Relaxed point defects in SrBaLi2Sb2 (P-3m1)

Each is one defect in a periodic cell, named by the atoms that it adds and removes. Nearby atoms may have rearranged, and its site needn't be the most stable one. Unless it was free, the lattice is the bulk crystal's, which may come from another functional.

One Li vacancy (Ba18Li35Sb36Sr18, charge -1), relaxed in r2SCAN:
107
Lattice="14.5994 0 0 7.2997 12.6434 0 0 0 17.5736" pbc="T T T"
Sr 4.869 8.429 -0.001
Li 2.432 1.409 1.943
Li 7.298 1.411 1.936
Li 12.163 1.41 1.935
Li 14.597 5.625 1.934
Li 12.163 9.837 1.935
Li 17.032 9.838 1.932
Sb 14.594 2.812 2.029
Li 4.855 5.618 1.98
Li 9.742 5.618 1.959
Li 7.298 9.851 1.98
Sb 14.595 11.24 2.035
Sb 4.859 2.815 2.06
Sb 9.73 2.815 2.055
Sb 7.296 7.026 2.068
Sb 12.16 7.022 2.057
Sb 17.029 7.023 2.057
Sb 9.724 11.241 2.062
Sb 19.465 11.242 2.055
Ba 4.868 0.001 4.39
Ba 9.728 0.004 4.395
Ba 7.307 4.218 4.404
Ba 16.955 4.181 4.447
Ba 9.735 8.425 4.404
Ba 14.596 8.436 4.393
Ba 19.457 8.438 4.404
Ba 14.593 0.09 4.45
Ba 12.229 4.182 4.456
Sb 2.503 1.367 6.685
Sb 7.295 1.409 6.709
Sb 12.088 1.365 6.696
Sb 4.85 5.618 6.725
Sb 9.742 5.618 6.747
Sb 14.597 5.711 6.697
Sb 12.162 9.841 6.71
Sb 17.029 9.839 6.712
Sb 7.297 9.854 6.725
Li 4.864 2.799 6.832
Li 9.742 11.247 6.832
Li 14.591 11.242 6.844
Li 9.721 2.802 6.882
Li 7.296 7.028 6.909
Li 12.17 7.038 6.877
Li 17.018 7.038 6.862
Li 19.448 11.243 6.865
Sr 14.603 0.166 8.675
Sr 12.316 4.132 8.675
Sr 16.895 4.134 8.681
Sr 4.855 0.008 8.764
Sr 9.729 0.002 8.766
Sr 7.279 4.192 8.766
Sr 14.596 8.435 8.767
Sr 19.443 8.442 8.768
Sr 9.746 8.46 8.766
Li 9.767 5.602 10.526
Li 4.83 5.606 10.596
Li 7.295 9.879 10.589
Li 2.435 1.407 10.74
Li 7.296 1.405 10.701
Li 12.159 1.405 10.715
Li 14.598 5.631 10.719
Li 12.167 9.841 10.704
Li 17.028 9.839 10.699
Sb 4.853 2.81 10.838
Sb 9.734 2.809 10.82
Sb 7.295 7.026 10.791
Sb 12.167 7.022 10.824
Sb 17.023 7.021 10.831
Sb 9.726 11.249 10.838
Sb 14.594 11.241 10.847
Sb 19.463 11.247 10.829
Sb 14.595 2.812 10.916
Ba 7.302 4.232 13.133
Ba 12.137 4.231 13.149
Ba 4.875 8.425 13.137
Ba 9.717 8.418 13.131
Ba 4.865 0.002 13.163
Ba 9.729 0.005 13.159
Ba 2.447 4.231 13.158
Ba 14.594 8.43 13.16
Ba 7.292 12.622 13.157
Sb 2.432 1.408 15.491
Sb 7.298 1.413 15.487
Sb 12.162 1.409 15.49
Sb 4.868 5.627 15.49
Sb 9.725 5.627 15.498
Sb 14.595 5.626 15.492
Sb 7.297 9.832 15.489
Sb 12.159 9.835 15.49
Sb 17.034 9.837 15.491
Li 4.866 2.814 15.613
Li 9.725 2.814 15.629
Li 14.593 2.812 15.606
Li 7.294 7.025 15.625
Li 12.157 7.027 15.627
Li 17.03 7.028 15.627
Li 9.727 11.235 15.613
Li 14.594 11.24 15.633
Li 19.461 11.237 15.628
Sr 4.858 0.006 17.565
Sr 9.732 0.005 17.566
Sr 2.435 4.218 17.568
Sr 7.292 4.221 17.571
Sr 12.161 4.218 17.567
Sr 9.724 8.434 17.572
Sr 14.595 8.429 17.566
Sr 7.298 12.641 17.568
